Relaxed structures: I4/mmm In(110) on P63/mmc MnSb(10-11)

10 cells of In(110) on 4 of MnSb(10-11), with [1-10] along [01-1-1]; the film is strained by +3.7% and −2.3% in the plane and −1.3% along its normal. The learned potential PET-MAD placed the film on the substrate, for up to three pairs of terminations. DFT then relaxed up to 6 Å on each side of the interface, with the rest of the substrate held and the rest of the film rigid, and the same atoms of each slab alone.

The interface (In50Mn32Sb32), relaxed in r2SCAN+rVV10:
114
Lattice="-6.187 6.7804 0 -10.3116 -6.7804 0 0 0 34.56" pbc="T T F"
Sb -8.249 -5.048 6.538
Sb -10.312 1.732 6.538
Sb -6.187 1.732 6.538
Sb -2.062 1.732 6.538
Mn -10.312 -3.196 6.791
Mn -6.187 -3.196 6.791
Mn -8.249 3.584 6.791
Mn -4.125 3.584 6.791
Sb -12.374 -1.344 7.044
Sb -8.249 -1.344 7.044
Sb -4.125 -1.344 7.044
Sb -6.187 5.436 7.044
Mn -10.312 -5.645 8.309
Mn -12.374 1.135 8.309
Mn -8.249 1.135 8.309
Mn -4.125 1.135 8.309
Sb -10.312 -3.166 9.574
Sb -6.187 -3.166 9.574
Sb -8.249 3.614 9.574
Sb -4.125 3.614 9.574
Mn -12.374 -1.314 9.827
Mn -8.249 -1.314 9.827
Mn -4.125 -1.314 9.827
Mn -6.187 5.466 9.827
Sb -14.436 0.538 10.08
Sb -10.312 0.538 10.08
Sb -6.187 0.538 10.08
Sb -2.062 0.538 10.08
Mn -12.374 -3.764 11.345
Mn -8.249 -3.764 11.345
Mn -10.312 3.017 11.345
Mn -6.187 3.017 11.345
Sb -12.377 -1.286 12.617
Sb -8.261 -1.282 12.597
Sb -4.127 -1.292 12.626
Sb -6.192 5.485 12.629
Mn -6.192 0.571 12.841
Mn -14.445 0.567 12.893
Mn -10.31 0.581 12.858
Mn -2.062 0.572 12.901
Sb -10.31 -4.358 13.133
Sb -12.378 2.417 13.109
Sb -8.248 2.435 13.112
Sb -4.126 2.426 13.098
Mn -14.429 -1.89 14.406
Mn -10.301 -1.878 14.369
Mn -6.227 -1.889 14.368
Mn -8.245 4.895 14.417
Sb -10.292 0.61 15.603
Sb -6.204 0.613 15.568
Sb -14.454 0.588 15.689
Sb -2.066 0.595 15.707
Mn -10.287 -4.337 15.937
Mn -12.391 2.467 15.895
Mn -8.268 2.489 15.935
Mn -4.133 2.466 15.87
Sb -12.343 -2.52 16.21
Sb -4.154 -2.426 16.208
Sb -8.271 -2.47 16.256
Sb -6.188 4.302 16.293
Mn -12.309 -0.031 17.304
Mn -8.2 0.051 17.37
Mn -4.24 0.052 17.395
Mn -6.208 6.732 17.503
In -6.413 2.109 18.579
In -9.595 2.331 18.635
In -3.218 2.469 18.653
In -6.241 -1.433 18.786
In -12.774 2.372 18.799
In -10.055 -4.31 18.889
In -14.263 -1.291 18.889
In -2.328 -1.286 18.898
In -10.253 -1.168 18.925
In -6.265 6.227 20.722
In -4.466 0.242 20.784
In -7.857 0.322 20.878
In -5.184 3.372 21.143
In -12.332 -1.89 21.199
In -10.945 1.007 21.157
In -14.11 1.109 21.161
In -1.823 1.78 21.247
In -8.439 3.594 21.255
In -9.034 -2.636 21.363
In -5.57 -2.608 21.497
In -10.581 -4.154 23.728
In -7.281 -4.154 23.728
In -13.675 -0.764 23.728
In -10.375 -0.764 23.728
In -7.075 -0.764 23.728
In -3.775 -0.764 23.728
In -10.169 2.626 23.728
In -6.869 2.626 23.728
In -3.569 2.626 23.728
In -6.663 6.017 23.728
In -9.034 -5.857 26.025
In -12.128 -2.466 26.025
In -8.828 -2.466 26.025
In -5.528 -2.466 26.025
In -11.922 0.924 26.025
In -8.622 0.924 26.025
In -5.322 0.924 26.025
In -2.022 0.924 26.025
In -8.416 4.314 26.025
In -5.116 4.314 26.025
In -10.58 -4.158 28.351
In -7.28 -4.158 28.351
In -13.674 -0.767 28.351
In -10.374 -0.767 28.351
In -7.074 -0.767 28.351
In -3.775 -0.767 28.351
In -10.168 2.623 28.351
In -6.868 2.623 28.351
In -3.568 2.623 28.351
In -6.662 6.013 28.351

The strained slab of I4/mmm In(110) alone (In50), relaxed in r2SCAN+rVV10:
50
Lattice="-6.187 6.7804 0 -10.3116 -6.7804 0 0 0 22.4" pbc="T T F"
In -10.698 -4.041 6.577
In -7.398 -4.041 6.577
In -13.791 -0.651 6.577
In -10.492 -0.651 6.577
In -7.192 -0.651 6.577
In -3.892 -0.651 6.577
In -10.285 2.74 6.577
In -6.986 2.74 6.577
In -3.686 2.74 6.577
In -6.779 6.13 6.577
In -9.151 -5.738 8.903
In -12.245 -2.348 8.903
In -8.945 -2.348 8.903
In -5.645 -2.348 8.903
In -12.038 1.043 8.903
In -8.739 1.043 8.903
In -5.439 1.043 8.903
In -2.139 1.043 8.903
In -8.532 4.433 8.903
In -5.232 4.433 8.903
In -10.697 -4.04 11.2
In -7.397 -4.04 11.2
In -13.79 -0.649 11.2
In -10.491 -0.649 11.2
In -7.191 -0.649 11.2
In -3.891 -0.649 11.2
In -10.284 2.741 11.2
In -6.985 2.741 11.2
In -3.685 2.741 11.2
In -6.778 6.131 11.2
In -9.15 -5.742 13.497
In -12.243 -2.352 13.497
In -8.944 -2.352 13.497
In -5.644 -2.352 13.497
In -12.037 1.038 13.497
In -8.738 1.038 13.497
In -5.438 1.038 13.497
In -2.138 1.038 13.497
In -8.531 4.428 13.497
In -5.232 4.428 13.497
In -10.696 -4.043 15.823
In -7.396 -4.043 15.823
In -13.789 -0.653 15.823
In -10.49 -0.653 15.823
In -7.19 -0.653 15.823
In -3.89 -0.653 15.823
In -10.284 2.737 15.823
In -6.984 2.737 15.823
In -3.684 2.737 15.823
In -6.778 6.127 15.823

The interface (In50Mn32Sb32), relaxed in r2SCAN+rVV10:
114
Lattice="-6.187 6.7804 0 -10.3116 -6.7804 0 0 0 35.84" pbc="T T F"
Mn -14.436 -0.747 6.748
Mn -10.312 -0.747 6.748
Mn -6.187 -0.747 6.748
Mn -2.062 -0.747 6.748
Sb -8.249 -5.048 8.013
Sb -10.312 1.732 8.013
Sb -6.187 1.732 8.013
Sb -2.062 1.732 8.013
Mn -10.312 -3.196 8.266
Mn -6.187 -3.196 8.266
Mn -8.249 3.584 8.266
Mn -4.125 3.584 8.266
Sb -12.374 -1.344 8.519
Sb -8.249 -1.344 8.519
Sb -4.125 -1.344 8.519
Sb -6.187 5.436 8.519
Mn -10.312 -5.645 9.784
Mn -12.374 1.135 9.784
Mn -8.249 1.135 9.784
Mn -4.125 1.135 9.784
Sb -10.312 -3.166 11.049
Sb -6.187 -3.166 11.049
Sb -8.249 3.614 11.049
Sb -4.125 3.614 11.049
Mn -12.374 -1.314 11.302
Mn -8.249 -1.314 11.302
Mn -4.125 -1.314 11.302
Mn -6.187 5.466 11.302
Sb -14.436 0.538 11.555
Sb -10.312 0.538 11.555
Sb -6.187 0.538 11.555
Sb -2.062 0.538 11.555
Mn -8.25 -3.75 12.794
Mn -12.367 -3.748 12.8
Mn -10.305 3.023 12.794
Mn -6.185 3.033 12.808
Sb -12.389 -1.274 14.094
Sb -8.26 -1.282 14.097
Sb -4.111 -1.292 14.089
Sb -6.183 5.512 14.091
Mn -14.433 0.58 14.344
Mn -10.319 0.577 14.328
Mn -6.168 0.559 14.291
Mn -2.064 0.571 14.321
Sb -10.31 -4.353 14.572
Sb -12.371 2.425 14.565
Sb -8.246 2.405 14.568
Sb -4.112 2.433 14.573
Mn -14.443 -1.868 15.889
Mn -10.35 -1.876 15.876
Mn -6.163 -1.887 15.855
Mn -8.233 4.88 15.864
Sb -6.144 0.599 17.047
Sb -2.018 0.576 17.122
Sb -14.456 0.577 17.186
Sb -10.388 0.578 17.16
Mn -8.255 2.318 17.33
Mn -4.084 2.346 17.332
Mn -10.311 -4.406 17.352
Mn -12.415 2.366 17.352
Sb -4.126 -2.591 17.636
Sb -8.254 -2.475 17.563
Sb -6.201 4.156 17.646
Sb -12.375 -2.537 17.681
In -4.25 -0.191 19.429
In -8.101 -0.07 19.352
In -1.035 -0.663 19.837
In -8.095 -4.241 19.985
In -11.133 -0.802 20.029
In -14.313 -0.706 19.971
In -11.186 -4.169 20.137
In -11.238 2.562 20.106
In -4.276 2.905 20.099
In -7.945 2.966 20.12
In -6.458 -1.765 21.518
In -6.088 1.157 22.081
In -9.397 -2.402 22.249
In -2.785 0.787 22.159
In -9.384 0.91 22.229
In -9.655 4.358 22.199
In -9.766 -5.944 22.315
In -12.829 -2.517 22.335
In -12.698 0.887 22.34
In -6.049 4.359 22.281
In -11.287 -4.171 24.568
In -7.988 -4.171 24.568
In -14.381 -0.781 24.568
In -11.081 -0.781 24.568
In -7.781 -0.781 24.568
In -4.482 -0.781 24.568
In -10.875 2.61 24.568
In -7.575 2.61 24.568
In -4.275 2.61 24.568
In -7.369 6 24.568
In -9.741 -5.873 26.865
In -12.834 -2.483 26.865
In -9.534 -2.483 26.865
In -6.235 -2.483 26.865
In -12.628 0.907 26.865
In -9.328 0.907 26.865
In -6.028 0.907 26.865
In -2.729 0.907 26.865
In -9.122 4.297 26.865
In -5.822 4.297 26.865
In -11.286 -4.174 29.191
In -7.987 -4.174 29.191
In -14.38 -0.784 29.191
In -11.08 -0.784 29.191
In -7.78 -0.784 29.191
In -4.481 -0.784 29.191
In -10.874 2.606 29.191
In -7.574 2.606 29.191
In -4.274 2.606 29.191
In -7.368 5.996 29.191
